Relaxed structures: I-42d CuGaS2(101) on P63/mmc GaS(0001)

3 cells of CuGaS2(101) on 8 of GaS(0001), with [11-1] along [1-100]; the film is strained by −1.2% and −3.8% in the plane and +2.4% along its normal. The learned potential PET-MAD placed the film on the substrate, for up to three pairs of terminations. DFT then relaxed up to 6 Å on each side of the interface, with the rest of the substrate held and the rest of the film rigid, and the same atoms of each slab alone.

The interface (30 Cu, 78 Ga and 108 S atoms), relaxed in r2SCAN+rVV10:
216
Lattice="0 6.198 0 -14.3136 0 0 0 0 60.48" pbc="T T F"
S -10.735 2.069 7.337
S -7.157 2.069 7.337
S -3.578 2.069 7.337
S 0 2.069 7.337
S -12.524 5.168 7.337
S -8.946 5.168 7.337
S -5.368 5.168 7.337
S -1.789 5.168 7.337
Ga -12.524 1.036 8.417
Ga -8.946 1.036 8.417
Ga -5.368 1.036 8.417
Ga -1.789 1.036 8.417
Ga -10.735 4.135 8.417
Ga -7.157 4.135 8.417
Ga -3.579 4.135 8.417
Ga 0 4.135 8.417
Ga -12.522 1.032 10.863
Ga -8.944 1.032 10.863
Ga -5.366 1.032 10.863
Ga -1.787 1.032 10.863
Ga -14.312 4.131 10.863
Ga -10.733 4.131 10.863
Ga -7.155 4.131 10.863
Ga -3.576 4.131 10.863
S -10.735 2.066 11.939
S -7.157 2.066 11.939
S -3.578 2.066 11.939
S 0 2.066 11.939
S -12.524 5.165 11.939
S -8.946 5.165 11.939
S -5.368 5.165 11.939
S -1.789 5.165 11.939
S -12.524 1.033 15.09
S -8.946 1.033 15.09
S -5.368 1.033 15.09
S -1.789 1.033 15.09
S -10.735 4.132 15.09
S -7.157 4.132 15.09
S -3.578 4.132 15.09
S 0 4.132 15.09
Ga -10.735 2.066 16.164
Ga -7.157 2.066 16.164
Ga -3.578 2.066 16.164
Ga 0 2.066 16.164
Ga -12.524 5.165 16.164
Ga -8.946 5.165 16.164
Ga -5.368 5.165 16.164
Ga -1.789 5.165 16.164
Ga -10.735 2.066 18.601
Ga -7.157 2.066 18.601
Ga -3.578 2.066 18.601
Ga 0 2.066 18.601
Ga -12.524 5.165 18.601
Ga -8.946 5.165 18.601
Ga -5.368 5.165 18.601
Ga -1.789 5.165 18.601
S -12.524 1.033 19.674
S -8.946 1.033 19.674
S -5.368 1.033 19.674
S -1.789 1.033 19.674
S -10.735 4.132 19.674
S -7.157 4.132 19.674
S -3.578 4.132 19.674
S 0 4.132 19.674
S -10.735 2.066 22.826
S -7.157 2.066 22.826
S -3.578 2.066 22.826
S 0 2.066 22.826
S -12.524 5.165 22.826
S -8.946 5.165 22.826
S -5.368 5.165 22.826
S -1.789 5.165 22.826
Ga -12.532 1.034 23.918
Ga -8.945 1.022 23.879
Ga -5.359 1.027 23.895
Ga -1.791 1.044 23.896
Ga -14.299 4.12 23.875
Ga -10.734 4.142 23.887
Ga -7.157 4.143 23.938
Ga -3.593 4.131 23.896
Ga -8.941 1.024 26.297
Ga -5.334 1.038 26.33
Ga -1.811 1.057 26.327
Ga -14.263 4.119 26.289
Ga -3.588 4.12 26.332
Ga -10.745 4.156 26.312
Ga -12.518 1.027 26.377
Ga -7.157 4.144 26.43
S -10.69 2.093 27.346
S -1.747 5.143 27.265
S -7.15 2.018 27.369
S -12.524 5.151 27.437
S -3.577 2.081 27.451
S -0.024 2.077 27.459
S -8.996 5.173 27.495
S -5.321 5.21 27.52
Cu -4.782 5.813 29.7
Cu -14.181 2.158 29.779
Cu -9.22 4.577 29.796
S -2.622 5.75 30.048
S -12.124 1.5 30.056
S -7.289 3.588 30.078
Cu -3.185 3.921 31.126
Cu -7.886 1.77 31.164
Cu -12.699 5.915 31.197
S -6.113 0.43 31.33
S -1.378 2.581 31.333
S -10.861 4.636 31.293
Ga -11.433 2.488 31.903
Ga -1.961 0.446 31.955
Ga -6.693 4.522 31.995
S -9.486 1.512 32.618
S -4.718 3.553 32.641
S -14.303 5.665 32.632
Ga -5.166 1.412 33.19
Ga -0.392 3.519 33.191
Ga -9.947 5.577 33.195
S -3.246 0.424 33.825
S -12.759 2.533 33.767
S -8.03 4.562 33.822
Cu -13.27 0.42 34.418
Cu -8.501 2.438 34.433
Cu -3.719 4.496 34.438
S -6.569 1.411 34.995
S -1.787 3.472 35
S -11.352 5.555 34.994
Cu -2.288 1.352 35.629
Cu -11.83 3.418 35.629
Cu -7.059 5.484 35.629
S -0.334 0.378 36.224
S -9.876 2.444 36.224
S -5.105 4.51 36.224
Ga -10.383 0.333 36.821
Ga -5.612 2.399 36.821
Ga -0.841 4.465 36.821
S -3.665 1.398 37.427
S -13.207 3.465 37.427
S -8.436 5.53 37.427
Ga -13.708 1.358 38.058
Ga -8.936 3.424 38.058
Ga -4.165 5.49 38.058
S -11.769 0.336 38.634
S -6.998 2.402 38.634
S -2.227 4.468 38.634
Cu -7.527 0.296 39.271
Cu -2.756 2.362 39.271
Cu -12.298 4.428 39.271
S -0.807 1.356 39.849
S -10.35 3.422 39.849
S -5.579 5.488 39.849
Cu -10.854 1.305 40.474
Cu -6.083 3.371 40.474
Cu -1.312 5.437 40.474
S -8.9 0.331 41.069
S -4.129 2.397 41.069
S -13.671 4.463 41.069
Ga -4.636 0.286 41.667
Ga -14.178 2.352 41.667
Ga -9.407 4.418 41.667
S -12.231 1.351 42.272
S -7.46 3.417 42.272
S -2.689 5.483 42.272
Ga -7.96 1.311 42.904
Ga -3.189 3.377 42.904
Ga -12.732 5.443 42.904
S -6.022 0.289 43.48
S -1.251 2.355 43.48
S -10.793 4.421 43.48
Cu -1.78 0.249 44.117
Cu -11.322 2.315 44.117
Cu -6.551 4.381 44.117
S -9.374 1.308 44.695
S -4.603 3.374 44.695
S -14.145 5.44 44.695
Cu -5.107 1.258 45.32
Cu -0.336 3.324 45.32
Cu -9.879 5.39 45.32
S -3.153 0.284 45.915
S -12.695 2.35 45.915
S -7.924 4.416 45.915
Ga -13.202 0.239 46.513
Ga -8.431 2.305 46.513
Ga -3.66 4.371 46.513
S -6.484 1.304 47.118
S -1.713 3.37 47.118
S -11.255 5.436 47.118
Ga -2.213 1.264 47.75
Ga -11.756 3.33 47.75
Ga -6.984 5.396 47.75
S -0.279 0.227 48.319
S -9.821 2.293 48.319
S -5.05 4.359 48.319
Cu -10.272 0.166 48.968
Cu -5.501 2.232 48.968
Cu -0.73 4.298 48.968
S -3.587 1.187 49.554
S -13.13 3.253 49.554
S -8.358 5.319 49.554
Cu -13.765 1.144 50.231
Cu -8.993 3.21 50.231
Cu -4.222 5.276 50.231
S -11.767 0.128 50.671
S -6.996 2.194 50.671
S -2.224 4.26 50.671
Ga -7.377 0.052 51.424
Ga -2.606 2.118 51.424
Ga -12.148 4.184 51.424
Ga -10.316 1.138 52.013
Ga -5.545 3.204 52.013
Ga -0.774 5.27 52.013
S -0.657 1.26 52.147
S -10.2 3.326 52.147
S -5.428 5.392 52.147
S -8.799 0.086 53.15
S -4.027 2.151 53.15
S -13.57 4.218 53.15

The strained slab of I-42d CuGaS2(101) alone (30 Cu, 30 Ga and 60 S atoms), relaxed in r2SCAN+rVV10:
120
Lattice="0 6.198 0 -14.3136 0 0 0 0 38.4" pbc="T T F"
S -11.993 1.595 7.548
S -7.222 3.661 7.548
S -2.45 5.727 7.548
Cu -4.407 0.094 8.091
Cu -13.95 2.16 8.091
Cu -9.178 4.226 8.091
Cu -7.963 1.97 8.781
Cu -3.192 4.036 8.781
Cu -12.734 6.102 8.781
S -6.216 0.533 9.126
S -1.445 2.599 9.126
S -10.987 4.665 9.126
Ga -1.923 0.39 9.566
Ga -11.465 2.456 9.566
Ga -6.694 4.522 9.566
S -9.49 1.526 10.306
S -4.719 3.592 10.306
S -14.261 5.658 10.306
Ga -5.151 1.455 10.941
Ga -0.38 3.521 10.941
Ga -9.922 5.587 10.941
S -3.213 0.434 11.484
S -12.756 2.5 11.484
S -7.984 4.566 11.484
Cu -13.274 0.396 12.125
Cu -8.503 2.462 12.125
Cu -3.732 4.528 12.125
S -6.574 1.422 12.718
S -1.802 3.488 12.718
S -11.345 5.554 12.718
Cu -2.28 1.348 13.333
Cu -11.823 3.414 13.333
Cu -7.052 5.48 13.333
S -0.326 0.374 13.928
S -9.868 2.44 13.928
S -5.097 4.506 13.928
Ga -10.375 0.329 14.525
Ga -5.604 2.395 14.525
Ga -0.833 4.461 14.525
S -3.657 1.394 15.131
S -13.2 3.46 15.131
S -8.428 5.526 15.131
Ga -13.7 1.354 15.762
Ga -8.929 3.42 15.762
Ga -4.158 5.486 15.762
S -11.762 0.332 16.338
S -6.991 2.398 16.338
S -2.219 4.464 16.338
Cu -7.519 0.292 16.975
Cu -2.748 2.358 16.975
Cu -12.29 4.424 16.975
S -0.8 1.351 17.553
S -10.342 3.417 17.553
S -5.571 5.483 17.553
Cu -10.847 1.301 18.178
Cu -6.076 3.367 18.178
Cu -1.304 5.433 18.178
S -8.892 0.327 18.773
S -4.121 2.393 18.773
S -13.664 4.459 18.773
Ga -4.628 0.282 19.371
Ga -14.171 2.348 19.371
Ga -9.399 4.414 19.371
S -12.223 1.347 19.976
S -7.452 3.413 19.976
S -2.681 5.479 19.976
Ga -7.953 1.307 20.608
Ga -3.182 3.373 20.608
Ga -12.724 5.439 20.608
S -6.015 0.285 21.184
S -1.243 2.351 21.184
S -10.786 4.417 21.184
Cu -1.772 0.245 21.821
Cu -11.314 2.311 21.821
Cu -6.543 4.377 21.821
S -9.366 1.304 22.399
S -4.595 3.37 22.399
S -14.137 5.436 22.399
Cu -5.1 1.254 23.024
Cu -0.329 3.32 23.024
Cu -9.871 5.386 23.024
S -3.145 0.28 23.619
S -12.688 2.346 23.619
S -7.916 4.412 23.619
Ga -13.195 0.235 24.217
Ga -8.423 2.301 24.217
Ga -3.652 4.367 24.217
S -6.476 1.3 24.822
S -1.705 3.366 24.822
S -11.248 5.432 24.822
Ga -2.206 1.26 25.454
Ga -11.748 3.326 25.454
Ga -6.977 5.392 25.454
S -0.271 0.223 26.023
S -9.813 2.289 26.023
S -5.042 4.355 26.023
Cu -10.265 0.162 26.672
Cu -5.493 2.228 26.672
Cu -0.722 4.294 26.672
S -3.579 1.183 27.258
S -13.122 3.248 27.258
S -8.351 5.314 27.258
Cu -13.757 1.14 27.935
Cu -8.986 3.206 27.935
Cu -4.215 5.272 27.935
S -11.759 0.124 28.375
S -6.988 2.19 28.375
S -2.217 4.256 28.375
Ga -7.37 0.048 29.128
Ga -2.598 2.114 29.128
Ga -12.141 4.179 29.128
Ga -10.309 1.134 29.717
Ga -5.538 3.2 29.717
Ga -0.766 5.266 29.717
S -0.649 1.256 29.851
S -10.192 3.322 29.851
S -5.421 5.388 29.851
S -8.791 0.081 30.854
S -4.02 2.147 30.854
S -13.562 4.213 30.854

The interface (30 Cu, 78 Ga and 108 S atoms), relaxed in r2SCAN+rVV10:
216
Lattice="0 6.198 0 -14.3136 0 0 0 0 60.48" pbc="T T F"
S -10.735 2.069 7.08
S -7.157 2.069 7.08
S -3.578 2.069 7.08
S 0 2.069 7.08
S -12.524 5.168 7.08
S -8.946 5.168 7.08
S -5.368 5.168 7.08
S -1.789 5.168 7.08
Ga -12.524 1.036 8.161
Ga -8.946 1.036 8.161
Ga -5.368 1.036 8.161
Ga -1.789 1.036 8.161
Ga -10.735 4.135 8.161
Ga -7.157 4.135 8.161
Ga -3.579 4.135 8.161
Ga 0 4.135 8.161
Ga -12.522 1.032 10.606
Ga -8.944 1.032 10.606
Ga -5.366 1.032 10.606
Ga -1.787 1.032 10.606
Ga -14.312 4.131 10.606
Ga -10.733 4.131 10.606
Ga -7.155 4.131 10.606
Ga -3.576 4.131 10.606
S -10.735 2.066 11.683
S -7.157 2.066 11.683
S -3.578 2.066 11.683
S 0 2.066 11.683
S -12.524 5.165 11.683
S -8.946 5.165 11.683
S -5.368 5.165 11.683
S -1.789 5.165 11.683
S -12.524 1.033 14.834
S -8.946 1.033 14.834
S -5.368 1.033 14.834
S -1.789 1.033 14.834
S -10.735 4.132 14.834
S -7.157 4.132 14.834
S -3.578 4.132 14.834
S 0 4.132 14.834
Ga -10.735 2.066 15.908
Ga -7.157 2.066 15.908
Ga -3.578 2.066 15.908
Ga 0 2.066 15.908
Ga -12.524 5.165 15.908
Ga -8.946 5.165 15.908
Ga -5.368 5.165 15.908
Ga -1.789 5.165 15.908
Ga -10.735 2.066 18.345
Ga -7.157 2.066 18.345
Ga -3.578 2.066 18.345
Ga 0 2.066 18.345
Ga -12.524 5.165 18.345
Ga -8.946 5.165 18.345
Ga -5.368 5.165 18.345
Ga -1.789 5.165 18.345
S -12.524 1.033 19.418
S -8.946 1.033 19.418
S -5.368 1.033 19.418
S -1.789 1.033 19.418
S -10.735 4.132 19.418
S -7.157 4.132 19.418
S -3.578 4.132 19.418
S 0 4.132 19.418
S -10.735 2.066 22.569
S -7.157 2.066 22.569
S -3.578 2.066 22.569
S 0 2.066 22.569
S -12.524 5.165 22.569
S -8.946 5.165 22.569
S -5.368 5.165 22.569
S -1.789 5.165 22.569
Ga -12.52 1.032 23.637
Ga -8.95 1.034 23.64
Ga -5.366 1.032 23.647
Ga -1.791 1.033 23.638
Ga -10.735 4.13 23.647
Ga -7.154 4.134 23.629
Ga -3.578 4.131 23.647
Ga -0.003 4.133 23.641
Ga -12.518 1.028 26.071
Ga -8.953 1.033 26.076
Ga -5.363 1.035 26.092
Ga -1.792 1.028 26.073
Ga -10.735 4.123 26.092
Ga -7.154 4.14 26.053
Ga -3.576 4.13 26.092
Ga -0.001 4.13 26.078
S -14.306 2.054 27.128
S -7.168 2.083 27.124
S -12.53 5.163 27.147
S -8.933 5.163 27.139
S -10.738 2.057 27.175
S -3.57 2.065 27.168
S -5.375 5.158 27.155
S -1.787 5.169 27.16
S -5.955 1.084 30.124
S -1.242 3.185 30.133
S -10.77 5.243 30.131
S -13.927 0.025 31.108
S -9.148 2.085 31.116
S -4.378 4.133 31.12
Ga -1.409 1.298 31.183
Ga -10.946 3.355 31.178
Ga -6.166 5.41 31.19
Ga -9.751 0.048 31.845
Ga -0.218 4.189 31.843
Ga -4.979 2.1 31.853
S -3.101 0.964 32.576
S -12.654 3.041 32.56
S -7.877 5.103 32.568
Cu -13.133 0.881 33.066
Cu -8.362 2.943 33.072
Cu -3.592 5.002 33.071
S -6.362 2.03 33.691
S -1.587 4.098 33.693
S -11.131 6.166 33.688
Cu -2.072 1.977 34.317
Cu -11.622 4.043 34.309
Cu -6.847 6.106 34.316
S -0.135 0.957 34.925
S -9.683 3.025 34.925
S -4.909 5.088 34.926
Ga -10.179 0.904 35.518
Ga -5.407 2.969 35.519
Ga -0.635 5.037 35.52
S -3.454 1.97 36.125
S -12.997 4.036 36.125
S -8.226 6.102 36.125
Ga -13.497 1.93 36.757
Ga -8.726 3.996 36.757
Ga -3.955 6.062 36.757
S -11.559 0.908 37.333
S -6.788 2.974 37.333
S -2.017 5.04 37.333
Cu -7.316 0.867 37.969
Cu -2.545 2.933 37.969
Cu -12.088 4.999 37.969
S -0.597 1.927 38.548
S -10.139 3.993 38.548
S -5.368 6.059 38.548
Cu -10.644 1.877 39.172
Cu -5.873 3.943 39.172
Cu -1.102 6.008 39.172
S -8.69 0.902 39.768
S -3.918 2.968 39.768
S -13.461 5.035 39.768
Ga -4.425 0.857 40.365
Ga -13.968 2.923 40.365
Ga -9.197 4.989 40.365
S -12.021 1.923 40.971
S -7.25 3.989 40.971
S -2.478 6.055 40.971
Ga -7.75 1.883 41.602
Ga -2.979 3.949 41.602
Ga -12.521 6.015 41.602
S -5.812 0.861 42.178
S -1.041 2.927 42.178
S -10.583 4.993 42.178
Cu -1.569 0.82 42.815
Cu -11.111 2.886 42.815
Cu -6.34 4.952 42.815
S -9.163 1.88 43.393
S -4.392 3.946 43.393
S -13.935 6.012 43.393
Cu -4.897 1.829 44.018
Cu -0.126 3.895 44.018
Cu -9.668 5.962 44.018
S -2.942 0.855 44.613
S -12.485 2.921 44.613
S -7.713 4.987 44.613
Ga -12.992 0.81 45.211
Ga -8.221 2.876 45.211
Ga -3.449 4.942 45.211
S -6.274 1.876 45.816
S -1.502 3.942 45.816
S -11.045 6.008 45.816
Ga -2.003 1.836 46.448
Ga -11.545 3.901 46.448
Ga -6.774 5.968 46.448
S -0.065 0.813 47.024
S -9.607 2.879 47.024
S -4.836 4.946 47.024
Cu -10.136 0.773 47.66
Cu -5.364 2.839 47.66
Cu -0.593 4.905 47.66
S -3.416 1.833 48.239
S -12.959 3.899 48.239
S -8.187 5.965 48.239
Cu -13.439 1.769 48.852
Cu -8.668 3.835 48.852
Cu -3.896 5.901 48.852
S -11.489 0.793 49.471
S -6.718 2.859 49.471
S -1.947 4.925 49.471
Ga -7.202 0.74 50.041
Ga -2.431 2.806 50.041
Ga -11.973 4.872 50.041
S -0.508 1.744 50.64
S -10.05 3.81 50.64
S -5.279 5.875 50.64
Ga -10.62 1.729 51.402
Ga -5.848 3.795 51.402
Ga -1.077 5.861 51.402
S -8.652 0.586 51.812
S -3.881 2.651 51.812
S -13.424 4.718 51.812
Cu -3.862 0.417 52.189
Cu -13.404 2.483 52.189
Cu -8.633 4.549 52.189
Cu -12.532 0.142 52.838
Cu -7.761 2.208 52.838
Cu -2.99 4.274 52.838
S -11.621 1.952 53.408
S -6.85 4.018 53.408
S -2.079 6.084 53.408

The strained slab of I-42d CuGaS2(101) alone (30 Cu, 30 Ga and 60 S atoms), relaxed in r2SCAN+rVV10:
120
Lattice="0 6.198 0 -14.3136 0 0 0 0 38.4" pbc="T T F"
S -5.949 1.091 7.535
S -1.177 3.157 7.536
S -10.719 5.222 7.536
S -13.922 0.02 8.594
Ga -1.398 1.301 8.637
S -9.15 2.086 8.594
Ga -10.94 3.367 8.637
S -4.379 4.152 8.594
Ga -6.169 5.433 8.637
Ga -9.76 0.042 9.28
Ga -4.988 2.108 9.279
Ga -0.217 4.174 9.28
S -3.103 0.978 10.015
S -12.646 3.044 10.015
S -7.874 5.11 10.015
Cu -13.118 0.887 10.539
Cu -8.346 2.953 10.539
Cu -3.575 5.019 10.539
S -6.351 2.026 11.136
S -1.58 4.092 11.137
S -11.122 6.158 11.136
Cu -2.073 1.973 11.768
Cu -11.615 4.038 11.768
Cu -6.844 6.105 11.768
S -0.136 0.953 12.38
S -9.679 3.019 12.38
S -4.907 5.085 12.38
Ga -10.17 0.896 12.971
Ga -5.399 2.962 12.971
Ga -0.628 5.027 12.971
S -3.447 1.96 13.578
S -12.989 4.027 13.578
S -8.218 6.092 13.578
Ga -13.49 1.92 14.209
Ga -8.719 3.986 14.209
Ga -3.947 6.052 14.209
S -11.552 0.898 14.785
S -6.78 2.964 14.785
S -2.009 5.03 14.785
Cu -7.309 0.858 15.422
Cu -2.538 2.924 15.422
Cu -12.08 4.99 15.422
S -0.59 1.918 16
S -10.132 3.984 16
S -5.361 6.05 16
Cu -10.637 1.867 16.625
Cu -5.865 3.933 16.625
Cu -1.094 5.999 16.625
S -8.682 0.893 17.22
S -3.911 2.959 17.22
S -13.453 5.025 17.22
Ga -4.418 0.848 17.818
Ga -13.96 2.914 17.818
Ga -9.189 4.98 17.818
S -12.013 1.913 18.423
S -7.242 3.979 18.423
S -2.471 6.045 18.423
Ga -7.743 1.873 19.055
Ga -2.971 3.939 19.055
Ga -12.514 6.005 19.055
S -5.804 0.851 19.631
S -1.033 2.917 19.631
S -10.576 4.983 19.631
Cu -1.562 0.811 20.268
Cu -11.104 2.877 20.268
Cu -6.333 4.943 20.268
S -9.156 1.871 20.846
S -4.385 3.937 20.846
S -13.927 6.003 20.846
Cu -4.889 1.82 21.471
Cu -0.118 3.886 21.471
Cu -9.661 5.952 21.471
S -2.935 0.846 22.066
S -12.477 2.912 22.066
S -7.706 4.978 22.066
Ga -12.984 0.801 22.664
Ga -8.213 2.867 22.664
Ga -3.442 4.933 22.664
S -6.266 1.866 23.269
S -1.495 3.932 23.269
S -11.037 5.998 23.269
Ga -1.995 1.826 23.901
Ga -11.538 3.892 23.901
Ga -6.767 5.958 23.901
S -0.057 0.804 24.477
S -9.6 2.87 24.477
S -4.828 4.936 24.477
Cu -10.128 0.764 25.113
Cu -5.357 2.83 25.113
Cu -0.586 4.896 25.113
S -3.409 1.823 25.692
S -12.951 3.889 25.692
S -8.18 5.955 25.692
Cu -13.431 1.759 26.305
Cu -8.66 3.825 26.305
Cu -3.889 5.891 26.305
S -11.482 0.783 26.924
S -6.711 2.849 26.924
S -1.939 4.915 26.924
Ga -7.195 0.731 27.494
Ga -2.424 2.797 27.494
Ga -11.966 4.863 27.494
S -0.5 1.734 28.093
S -10.043 3.8 28.093
S -5.271 5.866 28.093
Ga -10.612 1.719 28.855
Ga -5.841 3.785 28.855
Ga -1.07 5.851 28.855
S -8.645 0.576 29.265
S -3.874 2.642 29.265
S -13.416 4.708 29.265
Cu -3.854 0.407 29.642
Cu -13.397 2.473 29.642
Cu -8.625 4.539 29.642
Cu -12.525 0.133 30.291
Cu -7.754 2.199 30.291
Cu -2.983 4.265 30.291
S -11.614 1.942 30.861
S -6.843 4.008 30.861
S -2.072 6.074 30.861
